Relaxed structures from a DFT study of the aqueous cleavage of the Si-C bond of Si(NH2)3-CH2SiH3 (a cluster model of SiCN) by water; 3 further explicit waters

They can include metastable forms and fragments. Learned potentials proposed many of the starting structures.

The reactants' complex (1 C, 19 H, 3 N, 4 O and 2 Si atoms, singlet), relaxed in B3LYP-D4 in a continuum of water:
29
pbc="F F F"
N -1.268 1.756 -1.099
Si 0.116 0.93 -0.432
N -0.261 0.814 1.259
N 0.236 -0.694 -1.027
C 1.74 1.762 -0.814
Si 3.301 0.912 -0.224
O -3.456 -0.019 -1.065
O -1.24 -3.286 1.639
O 1.356 -2.453 0.874
O -2.567 -0.836 1.475
H -1.609 2.557 -0.562
H -1.176 2.054 -2.072
H -1.765 -0.251 1.458
H -0.525 1.683 1.726
H 0.788 -0.832 -1.875
H 1.027 -1.795 0.204
H 1.707 2.771 -0.365
H 1.821 1.906 -1.907
H 3.205 0.561 1.218
H 4.489 1.788 -0.4
H 3.542 -0.342 -0.985
H 0.432 0.341 1.841
H -2.688 0.616 -1.127
H -1.747 -2.444 1.563
H -0.319 -3.03 1.416
H -3.297 -0.672 -1.763
H -0.636 -1.217 -1.118
H -2.982 -0.665 0.6
H 1.774 -1.916 1.564

The products' complex (1 C, 19 H, 3 N, 4 O and 2 Si atoms, singlet), relaxed in B3LYP-D4 in a continuum of water:
29
pbc="F F F"
N 2.127 -2.26 0.756
Si 0.955 -1.014 0.49
N -0.312 -2.432 -0.203
N 2.174 0.288 1.379
C -1.653 2.302 0.804
Si -2.687 1.234 -0.326
O -0.313 -0.757 -3.091
O 1.52 2.324 -1.249
O -0.101 -0.698 1.772
O 0.836 -0.145 -0.852
H -1.136 -0.246 -3.1
H 2.056 -3.173 0.314
H -0.495 -3.198 0.452
H 0.05 -2.855 -1.063
H 3.04 0.429 0.852
H 2.44 0.026 2.333
H -0.604 1.973 0.786
H -2.019 2.235 1.841
H -2.648 -0.196 0.083
H -2.22 1.319 -1.736
H -4.112 1.665 -0.301
H -1.219 -2.027 -0.451
H 0.119 -0.531 -2.2
H -1.698 3.357 0.488
H 0.844 2.86 -0.809
H -1.013 -1.003 1.68
H 1.72 1.203 1.44
H 3.097 -2.046 0.971
H 1.251 1.363 -1.06

An intermediate (1 C, 19 H, 3 N, 4 O and 2 Si atoms, singlet), relaxed in B3LYP-D4 in a continuum of water:
29
pbc="F F F"
N 2.006 0.388 -0.319
Si 0.364 0.043 0.099
N -0.111 1.913 -0.571
N 1.003 -1.772 0.769
C -0.242 0.49 1.832
Si 1.066 1.279 2.904
O -0.483 0.017 -3.465
O -1.25 -3.177 -1.128
O -0.694 -0.633 -0.921
O -3.159 0.299 -0.882
H 2.771 -0.272 -0.219
H 2.31 1.244 -0.771
H 0.101 2.01 -1.569
H -1.117 2.071 -0.477
H 0.215 -2.32 1.125
H 1.698 -1.73 1.52
H -0.611 -0.409 2.355
H -1.096 1.187 1.773
H 0.542 1.623 4.256
H 1.574 2.54 2.298
H 2.225 0.368 3.102
H 0.361 2.684 -0.088
H -0.533 -0.243 -2.493
H -2.087 -3.212 -1.614
H -2.216 -0.054 -0.902
H 0.317 -0.415 -3.796
H 1.417 -2.325 0.012
H -3.33 0.596 -1.787
H -1.04 -2.192 -1.043

An intermediate (1 C, 19 H, 3 N, 4 O and 2 Si atoms, singlet), relaxed in B3LYP-D4 in a continuum of water:
29
pbc="F F F"
N 0.009 -0.79 -1.522
Si -0.079 0.06 0.013
N 0.509 -0.679 1.494
N 1.979 0.518 -0.345
C -0.39 1.921 0.072
Si -0.825 2.663 -1.584
O -1.982 -3.212 0.347
O 0.552 -3.48 -0.953
O 0.356 1.287 3.516
O -1.742 -0.455 0.239
H 0.698 -0.509 -2.215
H -0.885 -0.941 -1.987
H 1.484 -0.962 1.573
H -0.079 -1.421 1.871
H 2.397 1.011 0.449
H 2.115 1.123 -1.161
H -1.238 2.12 0.75
H 0.477 2.473 0.473
H 0.301 2.514 -2.547
H -2.018 2.006 -2.181
H -1.125 4.118 -1.478
H -1.956 -2.225 0.335
H -1.127 -3.459 -0.064
H 2.55 -0.317 -0.506
H 1.253 -3.506 -0.284
H 0.104 2.103 3.059
H 0.405 0.605 2.791
H 0.434 -2.508 -1.16
H -2.177 -0.06 1.007

An intermediate (1 C, 19 H, 3 N, 4 O and 2 Si atoms, singlet), relaxed in B3LYP-D4 in a continuum of water:
29
pbc="F F F"
N -1.532 -0.897 -1.434
Si -0.436 -0.336 0.199
N 0.208 1.121 -0.723
N 0.539 0.223 1.879
C 1.134 -1.433 -0.239
Si 1.194 -2.518 -1.741
O 1.403 3.047 0.72
O -1.269 3.177 1.69
O -1.237 -1.642 1.1
O -1.804 0.698 0.689
H -1.808 -1.882 -1.42
H -1.088 -0.713 -2.338
H -0.538 1.686 -1.132
H 0.999 2.301 0.139
H 0.055 0.977 2.373
H 0.618 -0.56 2.531
H 1.354 -2.095 0.62
H 2.007 -0.758 -0.313
H 0.115 -3.549 -1.732
H 1.022 -1.739 -3.002
H 2.483 -3.256 -1.874
H 0.827 0.865 -1.493
H -0.331 3.279 1.422
H -1.51 2.286 1.325
H 1.637 3.753 0.099
H -0.723 -2.459 1.113
H 1.487 0.555 1.689
H -2.399 -0.354 -1.424
H -2.405 0.223 1.278

A reactant or product on its own (7 H, 3 N, 1 O and 1 Si atoms, singlet), relaxed in B3LYP-D4 in a continuum of water:
12
pbc="F F F"
N 0.001 1.604 -0.238
Si 0.127 -0.075 0.105
N -1.036 -0.932 1.031
N 0.137 -0.829 -1.426
O 1.47 -0.211 1.086
H -0.708 1.931 -0.892
H 0.132 2.283 0.509
H -1.07 -0.804 2.04
H -1.974 -1.06 0.658
H 0.073 -1.84 -1.516
H 0.624 -0.414 -2.216
H 2.225 0.349 0.857
